Relaxed crystal structures

YCoGa2 (Cmmm), relaxed in r2SCAN:
{"group": "Cmmm", "cell": {"a": 4.03, "b": 17.555, "c": 4.005}, "sites": [["Y", "4i", 0, 0.3562, 0], ["Co", "4j", 0, 0.0735, 0.5], ["Ga", "2a", 0, 0, 0], ["Ga", "2c", 0.5, 0, 0.5], ["Ga", "4j", 0, 0.208, 0.5]]}

Y12Co7 (Im-3), relaxed in r2SCAN:
{"group": "Im-3", "cell": {"a": 9.685}, "sites": [["Y", "24g", 0, 0.1914, 0.3003], ["Co", "12e", 0.1116, 0, 0.5], ["Co", "2a", 0, 0, 0]]}

Y12Ga7 (Im-3), relaxed in r2SCAN:
{"group": "Im-3", "cell": {"a": 10.059}, "sites": [["Y", "24g", 0, 0.1887, 0.2944], ["Ga", "12e", 0.1214, 0, 0.5], ["Ga", "2a", 0, 0, 0]]}

Y13Co6 (Im-3), relaxed in r2SCAN:
{"group": "Im-3", "cell": {"a": 9.891}, "sites": [["Y", "24g", 0, 0.1912, 0.3109], ["Co", "12e", 0.1103, 0, 0.5], ["Y", "2a", 0, 0, 0]]}

Y13Co4Ni2 (Immm), relaxed in r2SCAN:
{"group": "Immm", "cell": {"a": 10.027, "b": 9.778, "c": 9.872}, "sites": [["Y", "8n", 0.1895, 0.3109, 0], ["Y", "8l", 0, 0.1899, 0.3111], ["Y", "8m", 0.3117, 0, 0.1896], ["Y", "2a", 0, 0, 0], ["Ni", "4f", 0.383, 0.5, 0], ["Co", "4h", 0, 0.388, 0.5], ["Co", "4j", 0.5, 0, 0.3894]]}

Y12Cu5Ga2 (Imm2), relaxed in r2SCAN:
{"group": "Imm2", "cell": {"a": 10.09, "b": 9.708, "c": 9.807}, "sites": [["Y", "8e", 0.1915, 0.3042, 0], ["Y", "4d", 0, 0.1899, 0.2915], ["Y", "4d", 0, 0.1911, 0.6999], ["Y", "4c", 0.2969, 0, 0.1873], ["Y", "4c", 0.2816, 0, 0.8202], ["Cu", "4d", 0, 0.3775, 0.495], ["Cu", "4c", 0.1178, 0, 0.4947], ["Cu", "2b", 0, 0.5, 0.875], ["Ga", "2b", 0, 0.5, 0.1358], ["Ga", "2a", 0, 0, -0.0002]]}

Y12Co5Cu2 (Imm2), relaxed in r2SCAN:
{"group": "Imm2", "cell": {"a": 9.544, "b": 9.761, "c": 9.718}, "sites": [["Y", "8e", 0.192, 0.2995, 0], ["Y", "4d", 0, 0.1956, 0.3018], ["Y", "4d", 0, 0.1943, 0.6923], ["Y", "4c", 0.3057, 0, 0.1976], ["Y", "4c", 0.2816, 0, 0.822], ["Co", "4d", 0, 0.3897, 0.4951], ["Co", "4c", 0.1136, 0, 0.4939], ["Co", "2b", 0, 0.5, 0.905], ["Cu", "2b", 0, 0.5, 0.1425], ["Cu", "2a", 0, 0, 0.9959]]}
